Relaxed structures: P63/mmc MoS2(0001) on Fmmm Rb2P3(111)

12 cells of MoS2(0001) on 2 of Rb2P3(111), with [11-20] along [1-10]; the film is strained by +3.6% and −3.4% in the plane and +0.5% along its normal. The learned potential PET-MAD placed the film on the substrate, for up to three pairs of terminations. DFT then relaxed up to 6 Å on each side of the interface, with the rest of the substrate held and the rest of the film rigid, and the same atoms of each slab alone.

The interface (48 Mo, 48 P, 32 Rb and 96 S atoms), relaxed in r2SCAN+rVV10:
224
Lattice="6.5616 0 0 -0.4439 15.9732 0 0 0 60.48" pbc="T T F"
P 6.481 0.914 7.178
Rb 3.228 2.041 7.186
P 2.978 8.901 7.178
Rb -0.275 10.027 7.186
Rb 5.075 6.059 7.489
Rb 1.572 14.045 7.489
P 6.439 2.894 7.992
P 1.757 7.362 8.036
P 2.936 10.881 7.992
P 4.816 15.349 8.036
P 5.204 3.353 9.709
P 0.449 7.828 9.687
P 1.701 11.339 9.709
P 3.508 15.814 9.687
Rb 1.925 4.694 10.384
Rb 4.983 12.68 10.384
Rb 0.619 0.663 10.571
P 3.942 1.818 10.551
Rb 3.678 8.649 10.571
P 0.439 9.805 10.551
P 3.437 6.284 13.166
Rb 0.199 7.463 13.161
P -0.066 14.27 13.166
Rb 3.258 15.45 13.161
Rb 5.452 3.385 13.349
Rb 1.949 11.372 13.349
P 0.378 0.255 14.046
P 2.171 4.736 13.956
P 3.437 8.242 14.046
P 5.23 12.723 13.956
P 0.905 5.173 15.637
P 3.964 13.16 15.637
P 5.674 0.693 15.728
P 2.171 8.679 15.728
Rb 2.393 2.044 16.334
Rb 5.452 10.03 16.334
Rb 4.143 5.952 16.523
P 0.905 7.131 16.517
Rb 0.64 13.939 16.523
P 3.964 15.118 16.517
P 3.881 3.601 19.137
Rb 0.643 4.78 19.132
P 0.378 11.587 19.137
Rb 3.701 12.767 19.132
Rb 5.896 0.702 19.32
Rb 2.393 8.689 19.32
P 2.615 2.053 19.927
P 5.674 10.04 19.927
P 3.881 5.559 20.017
P 0.378 13.546 20.017
P 1.349 2.49 21.609
P 4.408 10.477 21.609
P 2.615 5.996 21.699
P 5.674 13.983 21.699
Rb 5.896 7.347 22.306
Rb 2.393 15.334 22.306
Rb 4.587 3.269 22.494
P 1.349 4.449 22.489
Rb 1.084 11.256 22.494
P 4.408 12.435 22.489
P 4.248 0.913 25.148
Rb 0.995 2.083 25.095
P 0.856 8.907 25.093
Rb 4.174 10.085 25.11
Rb 2.836 6.01 25.35
Rb 5.819 13.992 25.342
P 6.16 7.354 25.934
P 4.23 2.869 26.036
P 0.87 10.876 25.963
P 2.552 15.316 25.96
P 4.914 7.838 27.637
P 6.13 11.352 27.618
P 1.222 15.788 27.606
P 2.876 3.332 27.655
P 1.618 1.776 28.447
Rb 6.073 4.629 28.54
Rb 1.619 8.633 28.46
P 4.901 9.812 28.465
Rb 4.875 0.636 28.596
Rb 2.663 12.711 28.567
S 3.025 0.623 31.606
S 6.316 0.619 31.628
S 1.31 3.303 31.63
S 4.592 3.286 31.621
S 2.723 11.239 31.649
S 6.005 11.251 31.635
S 1.014 13.918 31.614
S 4.296 13.927 31.615
S 2.868 5.958 31.653
S 6.157 5.958 31.664
S 1.147 8.596 31.689
S 4.434 8.593 31.665
Mo 2.965 2.412 33.169
Mo 6.254 2.416 33.176
Mo 1.253 5.077 33.21
Mo 4.529 5.073 33.194
Mo 2.82 7.738 33.231
Mo 6.081 7.739 33.227
Mo 1.087 10.406 33.212
Mo 4.392 10.394 33.203
Mo 2.669 13.061 33.174
Mo 5.955 13.057 33.178
Mo 0.97 15.721 33.164
Mo 4.234 15.729 33.173
S 3.025 0.618 34.726
S 6.312 0.612 34.721
S 1.312 3.266 34.74
S 4.589 3.266 34.731
S 2.726 11.279 34.747
S 1.017 13.932 34.725
S 4.293 13.933 34.723
S 2.879 5.93 34.765
S 6.147 5.93 34.764
S 1.15 8.612 34.775
S 4.435 8.614 34.782
S 6.001 11.282 34.757
S 2.951 2.46 37.846
S 6.231 2.46 37.846
S 1.236 5.122 37.846
S 4.517 5.122 37.846
S 2.803 7.785 37.846
S 6.084 7.785 37.846
S 1.088 10.447 37.846
S 4.369 10.447 37.846
S 2.655 13.109 37.846
S 5.936 13.109 37.846
S 0.94 15.771 37.846
S 4.221 15.771 37.846
Mo 3.006 0.666 39.401
Mo 6.287 0.666 39.401
Mo 1.292 3.329 39.401
Mo 4.573 3.329 39.401
Mo 2.858 5.991 39.401
Mo 6.139 5.991 39.401
Mo 1.144 8.653 39.401
Mo 4.425 8.653 39.401
Mo 2.71 11.315 39.401
Mo 5.991 11.315 39.401
Mo 0.996 13.977 39.401
Mo 4.277 13.977 39.401
S 2.951 2.46 40.957
S 6.232 2.46 40.957
S 1.236 5.122 40.957
S 4.517 5.122 40.957
S 2.803 7.784 40.957
S 6.084 7.784 40.957
S 1.088 10.447 40.957
S 4.369 10.447 40.957
S 2.655 13.109 40.957
S 5.936 13.109 40.957
S 0.941 15.771 40.957
S 4.221 15.771 40.957
S 3.01 0.672 44.08
S 6.291 0.672 44.08
S 1.296 3.334 44.08
S 4.576 3.334 44.08
S 2.862 5.997 44.08
S 6.143 5.997 44.08
S 1.148 8.659 44.08
S 4.428 8.659 44.08
S 2.714 11.321 44.08
S 5.995 11.321 44.08
S 1 13.983 44.08
S 4.28 13.983 44.08
Mo 2.955 2.466 45.636
Mo 6.236 2.466 45.636
Mo 1.24 5.129 45.636
Mo 4.521 5.129 45.636
Mo 2.807 7.791 45.636
Mo 6.088 7.791 45.636
Mo 1.092 10.453 45.636
Mo 4.373 10.453 45.636
Mo 2.659 13.115 45.636
Mo 5.939 13.115 45.636
Mo 0.944 15.777 45.636
Mo 4.225 15.777 45.636
S 3.009 0.673 47.191
S 6.29 0.673 47.191
S 1.295 3.335 47.191
S 4.576 3.335 47.191
S 2.861 5.997 47.191
S 6.142 5.997 47.191
S 1.147 8.659 47.191
S 4.428 8.659 47.191
S 2.713 11.321 47.191
S 5.994 11.321 47.191
S 0.999 13.984 47.191
S 4.28 13.984 47.191
S 2.944 2.493 50.24
S 6.225 2.493 50.24
S 1.23 5.155 50.24
S 4.511 5.155 50.24
S 2.796 7.818 50.24
S 6.077 7.818 50.24
S 1.082 10.48 50.24
S 4.363 10.48 50.24
S 2.648 13.142 50.24
S 5.929 13.142 50.24
S 0.934 15.804 50.24
S 4.215 15.804 50.24
Mo 3 0.697 51.795
Mo 6.281 0.697 51.795
Mo 1.286 3.359 51.795
Mo 4.566 3.359 51.795
Mo 2.852 6.021 51.795
Mo 6.133 6.021 51.795
Mo 1.138 8.684 51.795
Mo 4.418 8.684 51.795
Mo 2.704 11.346 51.795
Mo 5.985 11.346 51.795
Mo 0.99 14.008 51.795
Mo 4.271 14.008 51.795
S 2.946 2.491 53.351
S 6.227 2.491 53.351
S 1.232 5.153 53.351
S 4.512 5.153 53.351
S 2.798 7.816 53.351
S 6.079 7.816 53.351
S 1.084 10.478 53.351
S 4.364 10.478 53.351
S 2.65 13.14 53.351
S 5.931 13.14 53.351
S 0.936 15.802 53.351
S 4.216 15.802 53.351

The strained slab of P63/mmc MoS2(0001) alone (48 Mo and 96 S atoms), relaxed in r2SCAN+rVV10:
144
Lattice="6.5616 0 0 -0.4439 15.9732 0 0 0 35.84" pbc="T T F"
S 3.034 0.616 7.088
S 6.315 0.616 7.088
S 1.319 3.278 7.088
S 4.601 3.278 7.087
S 2.886 5.94 7.088
S 6.167 5.94 7.087
S 1.172 8.602 7.088
S 4.453 8.602 7.087
S 2.738 11.264 7.087
S 6.019 11.264 7.088
S 1.023 13.927 7.088
S 4.304 13.927 7.087
Mo 2.979 2.409 8.642
Mo 6.259 2.408 8.642
Mo 1.264 5.071 8.642
Mo 4.545 5.07 8.643
Mo 2.831 7.733 8.642
Mo 6.112 7.733 8.642
Mo 1.117 10.395 8.643
Mo 4.397 10.395 8.643
Mo 2.683 13.057 8.642
Mo 5.963 13.057 8.642
Mo 0.968 15.719 8.642
Mo 4.249 15.719 8.642
S 3.035 0.615 10.197
S 6.316 0.614 10.197
S 1.32 3.276 10.197
S 4.601 3.276 10.197
S 2.887 5.939 10.198
S 6.168 5.939 10.198
S 1.173 8.6 10.197
S 4.454 8.601 10.198
S 2.739 11.263 10.198
S 6.02 11.263 10.197
S 1.024 13.925 10.197
S 4.305 13.925 10.197
S 2.972 2.424 13.248
S 6.253 2.424 13.248
S 1.257 5.086 13.248
S 4.538 5.086 13.248
S 2.824 7.748 13.248
S 6.105 7.748 13.248
S 1.109 10.41 13.248
S 4.39 10.41 13.248
S 2.676 13.073 13.248
S 5.957 13.073 13.248
S 0.961 15.735 13.248
S 4.242 15.735 13.248
Mo 3.027 0.63 14.804
Mo 6.308 0.63 14.804
Mo 1.313 3.292 14.804
Mo 4.594 3.292 14.804
Mo 2.879 5.954 14.804
Mo 6.16 5.954 14.804
Mo 1.165 8.617 14.804
Mo 4.446 8.617 14.804
Mo 2.731 11.279 14.804
Mo 6.012 11.279 14.804
Mo 1.017 13.941 14.804
Mo 4.298 13.941 14.804
S 2.972 2.423 16.359
S 6.253 2.423 16.359
S 1.257 5.086 16.359
S 4.538 5.086 16.359
S 2.824 7.748 16.359
S 6.105 7.748 16.359
S 1.109 10.41 16.359
S 4.39 10.41 16.359
S 2.676 13.072 16.359
S 5.957 13.072 16.359
S 0.962 15.734 16.359
S 4.242 15.734 16.359
S 3.031 0.636 19.483
S 6.312 0.636 19.483
S 1.317 3.298 19.483
S 4.597 3.298 19.483
S 2.883 5.96 19.483
S 6.164 5.96 19.483
S 1.169 8.622 19.483
S 4.449 8.622 19.483
S 2.735 11.285 19.483
S 6.016 11.285 19.483
S 1.021 13.947 19.483
S 4.301 13.947 19.483
Mo 2.976 2.43 21.038
Mo 6.256 2.43 21.038
Mo 1.261 5.092 21.038
Mo 4.542 5.092 21.038
Mo 2.828 7.754 21.038
Mo 6.108 7.754 21.038
Mo 1.113 10.417 21.038
Mo 4.394 10.417 21.038
Mo 2.68 13.079 21.038
Mo 5.96 13.079 21.038
Mo 0.965 15.741 21.038
Mo 4.246 15.741 21.038
S 3.03 0.636 22.594
S 6.311 0.636 22.594
S 1.316 3.298 22.594
S 4.597 3.298 22.594
S 2.882 5.96 22.594
S 6.163 5.96 22.594
S 1.168 8.623 22.594
S 4.449 8.623 22.594
S 2.734 11.285 22.594
S 6.015 11.285 22.594
S 1.02 13.947 22.594
S 4.301 13.947 22.594
S 2.965 2.457 25.642
S 6.246 2.457 25.642
S 1.251 5.119 25.642
S 4.532 5.119 25.642
S 2.817 7.781 25.642
S 6.098 7.781 25.642
S 1.103 10.443 25.642
S 4.384 10.443 25.642
S 2.669 13.106 25.642
S 5.95 13.106 25.642
S 0.955 15.768 25.642
S 4.236 15.768 25.642
Mo 3.021 0.66 27.197
Mo 6.302 0.66 27.197
Mo 1.307 3.323 27.197
Mo 4.587 3.323 27.197
Mo 2.873 5.985 27.197
Mo 6.154 5.985 27.197
Mo 1.159 8.647 27.197
Mo 4.439 8.647 27.197
Mo 2.725 11.309 27.197
Mo 6.006 11.309 27.197
Mo 1.011 13.972 27.197
Mo 4.292 13.972 27.197
S 2.967 2.455 28.753
S 6.248 2.455 28.753
S 1.253 5.117 28.753
S 4.533 5.117 28.753
S 2.819 7.779 28.753
S 6.1 7.779 28.753
S 1.105 10.441 28.753
S 4.385 10.441 28.753
S 2.671 13.103 28.753
S 5.952 13.103 28.753
S 0.957 15.766 28.753
S 4.237 15.766 28.753
